Relaxed surfaces of Sn3Zr2N4Hf4 (P3m1)

Miller indices refer to the conventional cell with roughly a = 3.2 Å, c = 22.9 Å. A slab's termination, or an adsorbate's site, needn't be the most stable one. Unless it was free, the lattice is the bulk crystal's, which may come from another functional.

A (0001) slab (4 Hf, 4 N, 3 Sn and 2 Zr atoms), relaxed in RPBE with the first 7 atoms held:
13
Lattice="3.257 0 0 -1.6285 2.8206 0 0 0 35.3548" pbc="T T F"
Sn 0 1.88 6.097
Zr 0 0 8.728
N 1.628 0.94 10.095
Hf 0 1.88 11.351
N 0 0 12.64
Hf 1.628 0.94 13.994
Sn 0 1.88 16.43
Zr 1.628 0.94 18.88
N 0 0 20.275
Hf 0 1.88 21.554
N 1.628 0.94 22.846
Hf 0 0 24.156
Sn 0 1.88 26.757

A (0001) slab with H added as an adsorbate (1 H, 16 Hf, 16 N, 12 Sn and 8 Zr atoms), relaxed in RPBE with the first 28 atoms held:
53
Lattice="6.514 0 0 -3.257 5.6413 0 0 0 35.3548" pbc="T T F"
Sn 0 1.88 6.108
Sn 3.257 1.88 6.108
Sn -1.628 4.701 6.108
Sn 1.628 4.701 6.108
Hf 0 0 8.707
Hf 3.257 0 8.707
Hf -1.628 2.821 8.707
Hf 1.628 2.821 8.707
N 1.628 0.94 10.021
N 4.885 0.94 10.021
N 0 3.761 10.021
N 3.257 3.761 10.021
Hf 0 1.88 11.31
Hf 3.257 1.88 11.31
Hf -1.628 4.701 11.31
Hf 1.628 4.701 11.31
N 0 0 12.567
N 3.257 0 12.567
N -1.628 2.821 12.567
N 1.628 2.821 12.567
Zr 1.628 0.94 13.963
Zr 4.885 0.94 13.963
Zr 0 3.761 13.963
Zr 3.257 3.761 13.963
Sn 0 1.88 16.425
Sn 3.257 1.88 16.425
Sn -1.628 4.701 16.425
Sn 1.628 4.701 16.425
Hf 1.626 0.942 18.857
Hf 4.888 0.942 18.857
Hf 0 3.757 18.857
Hf 3.257 3.761 18.858
N 3.257 0 20.211
N 1.63 2.821 20.212
N 4.884 2.821 20.212
N 3.257 5.64 20.212
Hf 0 1.88 21.517
Hf 3.257 1.88 21.506
Hf -1.628 4.702 21.506
Hf 1.628 4.702 21.506
N 1.628 0.94 22.776
N 4.886 0.94 22.776
N 0 3.761 22.776
N 3.257 3.761 22.765
Zr 3.257 0 24.114
Zr 1.64 2.828 24.155
Zr 4.874 2.828 24.155
Zr 3.257 5.628 24.155
Sn 0 1.88 26.56
Sn 3.257 1.892 26.738
Sn -1.638 4.695 26.738
Sn 1.638 4.695 26.738
H 0 1.88 28.285

A (0001) slab with H added as an adsorbate (1 H, 16 Hf, 16 N, 12 Sn and 8 Zr atoms), relaxed in RPBE with the first 28 atoms held:
53
Lattice="6.514 0 0 -3.257 5.6413 0 0 0 35.3548" pbc="T T F"
Sn 0 1.88 6.097
Sn 3.257 1.88 6.097
Sn -1.628 4.701 6.097
Sn 1.628 4.701 6.097
Zr 0 0 8.728
Zr 3.257 0 8.728
Zr -1.628 2.821 8.728
Zr 1.628 2.821 8.728
N 1.628 0.94 10.095
N 4.885 0.94 10.095
N 0 3.761 10.095
N 3.257 3.761 10.095
Hf 0 1.88 11.351
Hf 3.257 1.88 11.351
Hf -1.628 4.701 11.351
Hf 1.628 4.701 11.351
N 0 0 12.64
N 3.257 0 12.64
N -1.628 2.821 12.64
N 1.628 2.821 12.64
Hf 1.628 0.94 13.994
Hf 4.885 0.94 13.994
Hf 0 3.761 13.994
Hf 3.257 3.761 13.994
Sn 0 1.88 16.43
Sn 3.257 1.88 16.43
Sn -1.628 4.701 16.43
Sn 1.628 4.701 16.43
Zr 1.625 0.942 18.888
Zr 4.889 0.942 18.888
Zr 0 3.757 18.888
Zr 3.257 3.761 18.89
N 3.257 0 20.285
N -1.629 2.821 20.288
N 1.629 2.821 20.288
N -3.257 5.64 20.288
Hf 0 1.88 21.569
Hf 3.257 1.88 21.556
Hf -1.628 4.701 21.556
Hf 1.628 4.701 21.556
N 3.257 3.761 22.84
N 1.629 0.94 22.857
N 4.885 0.94 22.857
N 0 3.762 22.857
Hf 3.257 0 24.144
Hf 1.646 2.831 24.186
Hf 4.868 2.831 24.186
Hf 3.257 5.621 24.186
Sn 0 1.88 26.536
Sn 3.257 1.885 26.745
Sn -1.633 4.699 26.745
Sn 1.633 4.699 26.745
H 0 1.88 28.26

A (0001) slab with H added as an adsorbate (1 H, 16 Hf, 16 N, 12 Sn and 8 Zr atoms), relaxed in RPBE with the first 28 atoms held:
53
Lattice="6.514 0 0 -3.257 5.6413 0 0 0 35.3548" pbc="T T F"
Sn 0 1.88 6.108
Sn 3.257 1.88 6.108
Sn -1.628 4.701 6.108
Sn 1.628 4.701 6.108
Hf 0 0 8.707
Hf 3.257 0 8.707
Hf -1.628 2.821 8.707
Hf 1.628 2.821 8.707
N 1.628 0.94 10.021
N 4.885 0.94 10.021
N 0 3.761 10.021
N 3.257 3.761 10.021
Hf 0 1.88 11.31
Hf 3.257 1.88 11.31
Hf -1.628 4.701 11.31
Hf 1.628 4.701 11.31
N 0 0 12.567
N 3.257 0 12.567
N -1.628 2.821 12.567
N 1.628 2.821 12.567
Zr 1.628 0.94 13.963
Zr 4.885 0.94 13.963
Zr 0 3.761 13.963
Zr 3.257 3.761 13.963
Sn 0 1.88 16.425
Sn 3.257 1.88 16.425
Sn -1.628 4.701 16.425
Sn 1.628 4.701 16.425
Hf 1.628 0.94 18.865
Hf 4.885 0.94 18.859
Hf 0 3.761 18.859
Hf 3.257 3.761 18.859
N 0 0 20.21
N 3.257 0 20.21
N -1.628 2.821 20.219
N 1.628 2.821 20.21
Hf -0.001 1.881 21.507
Hf 3.258 1.881 21.507
Hf -1.628 4.7 21.507
Hf 1.628 4.701 21.517
N 1.628 0.94 22.712
N 4.885 0.932 22.789
N 0.007 3.765 22.789
N 3.25 3.765 22.789
Zr 0.03 0.017 24.16
Zr 3.227 0.017 24.16
Zr -1.628 2.821 24.155
Zr 1.628 2.786 24.16
H 1.628 0.94 25.178
Sn 1.628 4.701 26.691
Sn -0.052 1.91 26.874
Sn 3.309 1.91 26.874
Sn -1.628 4.641 26.874
